Relaxed structures: Fm-3m Ag(111) on P63/mmc V2GaC(0001)

7 cells of Ag(111) on 7 of V2GaC(0001), with [1-32] along [5-4-10]; the film is strained by +0.9% and +0.9% in the plane and −0.5% along its normal. The learned potential PET-MAD placed the film on the substrate, for up to three pairs of terminations. DFT then relaxed up to 6 Å on each side of the interface, with the rest of the substrate held and the rest of the film rigid, and the same atoms of each slab alone.

The interface (Ag35C14Ga14V28), relaxed in r2SCAN+rVV10:
91
Lattice="-1.456 7.5657 0 -5.8241 -5.0438 0 0 0 35.84" pbc="T T F"
Ga -5.823 -3.357 6.703
Ga -4.367 -0.835 6.703
Ga -1.455 -0.835 6.703
Ga -5.823 1.686 6.703
Ga -2.911 1.686 6.703
Ga -4.367 4.208 6.703
Ga -1.455 4.208 6.703
V -5.824 -1.679 8.788
V -2.912 -1.679 8.788
V -4.368 0.843 8.788
V -1.456 0.843 8.788
V -5.824 3.365 8.788
V -2.912 3.365 8.788
V -1.456 5.887 8.788
C -4.37 -2.519 9.889
C -5.826 0.003 9.889
C -2.914 0.003 9.889
C -0.002 0.003 9.889
C -4.37 2.525 9.889
C -1.458 2.525 9.889
C -2.914 5.047 9.889
V -5.825 -3.36 10.992
V -4.369 -0.838 10.992
V -1.457 -0.838 10.992
V -5.825 1.684 10.992
V -2.913 1.684 10.992
V -4.369 4.206 10.992
V -1.457 4.206 10.992
Ga -5.826 -1.673 13.073
Ga -2.915 -1.674 13.07
Ga -4.362 0.844 13.07
Ga -1.46 0.839 13.069
Ga -5.825 3.366 13.069
Ga -2.906 3.363 13.073
Ga -1.461 5.882 13.073
V -5.832 -3.359 15.159
V -4.37 -0.829 15.171
V -1.47 -0.847 15.171
V -5.825 1.674 15.157
V -2.901 1.674 15.172
V -4.364 4.207 15.158
V -1.459 4.202 15.174
C -4.389 -2.525 16.255
C -5.816 0.019 16.296
C -2.911 0 16.318
C -7.269 2.508 16.253
C -4.365 2.54 16.252
C -1.448 2.509 16.299
C -2.933 5.043 16.297
V -5.833 -1.66 17.34
V -2.969 -1.704 17.33
V -1.406 0.808 17.334
V -4.356 0.902 17.33
V -5.825 3.363 17.315
V -2.898 3.361 17.342
V -1.467 5.869 17.336
Ag -5.021 -2.71 19.703
Ag -6.854 2.068 19.702
Ag -4.24 3.136 19.701
Ag -1.483 4.192 19.658
Ag -2.174 -1.509 19.794
Ag -4.625 0.069 19.782
Ag -2.043 1.4 19.784
Ag -3.959 -1.357 22.104
Ag -1.265 -0.209 22.104
Ag -6.294 0.477 22.07
Ag -3.604 1.55 22.104
Ag -0.851 2.656 22.069
Ag -5.854 3.358 22.093
Ag -3.14 4.414 22.073
Ag -3.356 -2.891 24.418
Ag -5.644 -1.089 24.418
Ag -2.94 -0.009 24.418
Ag -0.236 1.072 24.418
Ag -5.228 1.793 24.418
Ag -2.524 2.874 24.418
Ag -2.108 5.756 24.418
Ag -5.016 -2.651 26.754
Ag -2.312 -1.57 26.754
Ag -4.6 0.231 26.754
Ag -1.896 1.312 26.754
Ag -6.888 2.032 26.754
Ag -4.184 3.113 26.754
Ag -1.48 4.194 26.754
Ag -3.979 -1.329 29.096
Ag -1.274 -0.248 29.096
Ag -6.267 0.473 29.096
Ag -3.563 1.553 29.096
Ag -0.859 2.634 29.096
Ag -5.851 3.355 29.096
Ag -3.147 4.435 29.096

The strained slab of Fm-3m Ag(111) alone (Ag35), relaxed in r2SCAN+rVV10:
35
Lattice="-1.456 7.5657 0 -5.8241 -5.0438 0 0 0 22.4" pbc="T T F"
Ag -5.03 -2.653 6.525
Ag -2.331 -1.571 6.525
Ag -4.619 0.231 6.527
Ag -1.913 1.31 6.526
Ag -6.907 2.029 6.527
Ag -4.206 3.112 6.526
Ag -1.499 4.19 6.527
Ag -3.994 -1.331 8.869
Ag -1.289 -0.253 8.869
Ag -6.282 0.469 8.87
Ag -3.578 1.551 8.868
Ag -0.872 2.63 8.867
Ag -5.866 3.352 8.87
Ag -3.162 4.433 8.868
Ag -3.37 -2.893 11.197
Ag -5.658 -1.092 11.197
Ag -2.954 -0.011 11.197
Ag -0.25 1.07 11.197
Ag -5.242 1.79 11.197
Ag -2.538 2.871 11.197
Ag -2.122 5.753 11.197
Ag -5.03 -2.654 13.532
Ag -2.326 -1.573 13.532
Ag -4.614 0.228 13.532
Ag -1.91 1.309 13.532
Ag -6.902 2.03 13.532
Ag -4.198 3.11 13.532
Ag -1.494 4.191 13.532
Ag -3.992 -1.332 15.875
Ag -1.288 -0.251 15.875
Ag -6.28 0.47 15.875
Ag -3.576 1.551 15.875
Ag -0.872 2.631 15.875
Ag -5.864 3.352 15.875
Ag -3.16 4.433 15.875

The interface (Ag35C14Ga14V28), relaxed in r2SCAN+rVV10:
91
Lattice="-1.456 7.5657 0 -5.8241 -5.0438 0 0 0 35.84" pbc="T T F"
V -5.825 -3.364 6.746
V -4.369 -0.842 6.746
V -1.457 -0.842 6.746
V -5.825 1.68 6.746
V -2.913 1.68 6.746
V -4.369 4.202 6.746
V -1.457 4.202 6.746
C -4.367 -2.522 7.787
C -5.823 0 7.787
C -2.911 0 7.787
C 0.001 0 7.787
C -4.367 2.522 7.787
C -1.455 2.522 7.787
C -2.911 5.044 7.787
V -5.822 -1.681 8.888
V -2.91 -1.681 8.888
V -4.366 0.841 8.888
V -1.454 0.84 8.888
V -5.822 3.362 8.888
V -2.91 3.362 8.888
V -1.454 5.884 8.888
Ga -5.824 -3.362 10.987
Ga -4.368 -0.841 10.987
Ga -1.456 -0.841 10.987
Ga -5.824 1.681 10.987
Ga -2.912 1.681 10.987
Ga -4.368 4.203 10.987
Ga -1.456 4.203 10.987
V -5.82 -1.678 13.068
V -2.91 -1.683 13.068
V -4.368 0.845 13.07
V -1.457 0.84 13.069
V -5.825 3.364 13.068
V -2.909 3.363 13.069
V -1.456 5.885 13.069
C -4.365 -2.521 14.184
C -5.819 0.009 14.173
C -2.91 -0.002 14.175
C -0.008 -0.002 14.174
C -4.369 2.522 14.177
C -1.451 2.522 14.174
C -2.906 5.035 14.174
V -5.824 -3.368 15.268
V -1.461 -0.862 15.271
V -4.368 -0.833 15.269
V -5.836 1.693 15.274
V -2.908 1.681 15.264
V -4.36 4.2 15.271
V -1.435 4.205 15.272
Ga -1.481 0.747 17.325
Ga -4.42 0.929 17.336
Ga -2.807 3.388 17.344
Ga -5.795 -1.734 17.377
Ga -2.986 -1.67 17.382
Ga -5.789 3.393 17.384
Ga -1.463 5.877 17.397
Ag -4.418 -2.591 19.629
Ag -1.658 -1.418 19.633
Ag -6.24 2.027 19.62
Ag -0.987 4.261 19.61
Ag -3.966 0.209 19.743
Ag -3.669 3.149 19.74
Ag -1.279 1.454 19.764
Ag -6.07 -2.315 22.028
Ag -3.358 -1.29 22.029
Ag -0.662 -0.185 22.022
Ag -5.674 0.53 22.011
Ag -5.276 3.414 22.026
Ag -2.548 4.504 22.011
Ag -2.965 1.615 22.061
Ag -5.451 -3.91 24.358
Ag -5.035 -1.028 24.358
Ag -2.331 0.053 24.358
Ag -4.619 1.854 24.358
Ag -1.915 2.935 24.358
Ag -4.203 4.736 24.358
Ag -1.499 5.817 24.358
Ag -4.407 -2.59 26.693
Ag -3.991 0.292 26.693
Ag -1.287 1.373 26.693
Ag -6.279 2.093 26.693
Ag -3.575 3.174 26.693
Ag -0.871 4.255 26.693
Ag -3.159 6.056 26.693
Ag -6.073 -2.349 29.036
Ag -3.369 -1.268 29.036
Ag -0.665 -0.187 29.036
Ag -5.657 0.534 29.036
Ag -2.953 1.614 29.036
Ag -5.241 3.416 29.036
Ag -2.537 4.497 29.036
